Relaxed point defects in PtZn2Ta4 (Cmmm)

Each is one defect in a periodic cell, named by the atoms that it adds and removes. Nearby atoms may have rearranged, and its site needn't be the most stable one. Unless it was free, the lattice is the bulk crystal's, which may come from another functional.

One Zn vacancy (Pt8Ta32Zn15), relaxed in r2SCAN:
55
Lattice="0 8.7592 -5.1064 0 17.5184 0 10.1226 -8.7592 10.2128" pbc="T T T"
Ta 0.02 8.788 -3.775
Ta 0.002 5.858 -2.572
Ta 2.529 7.28 -2.534
Ta 0.002 14.618 -2.534
Ta 2.533 18.984 -2.539
Ta 2.534 13.152 -1.324
Ta 0.02 17.547 -1.331
Ta 2.51 21.869 -1.331
Pt 0.067 4.286 0
Zn 1.256 6.546 0
Zn 3.79 6.551 0
Pt 2.528 8.746 0
Zn 1.265 10.949 0
Zn 3.792 10.951 0
Pt 0.003 13.152 0
Zn 1.275 15.352 0
Zn 3.781 15.372 0
Pt 2.463 17.612 0
Zn 3.743 19.722 0
Pt 5.059 21.887 0
Ta 2.51 4.351 1.331
Ta 5.056 8.758 1.326
Ta 2.534 13.152 1.324
Ta 5.061 17.531 1.326
Ta 2.533 1.465 2.539
Ta 2.529 7.28 2.534
Ta 5.058 2.907 2.553
Ta 5.057 5.857 2.553
Ta 5.058 11.666 2.554
Ta 5.057 14.616 2.553
Ta 5.056 -0.002 3.78
Ta 7.592 4.367 3.781
Ta 5.061 8.771 3.781
Ta 7.597 13.14 3.78
Zn 6.327 -2.19 5.106
Pt 7.595 0.011 5.106
Zn 6.33 2.19 5.106
Zn 8.91 2.176 5.106
Pt 5.062 4.389 5.106
Zn 8.872 6.526 5.106
Zn 6.327 6.569 5.106
Pt 7.592 8.75 5.106
Zn 6.323 10.949 5.106
Zn 8.861 10.947 5.106
Zn 8.864 15.347 5.106
Ta 7.597 -4.378 6.433
Ta 7.592 4.367 6.432
Ta 10.119 8.746 6.43
Ta 10.121 2.914 7.646
Ta 7.596 -1.477 7.66
Ta 7.596 1.473 7.659
Ta 7.596 7.282 7.66
Ta 7.596 10.232 7.66
Ta 10.121 11.673 7.673
Ta 10.119 -0.013 8.889
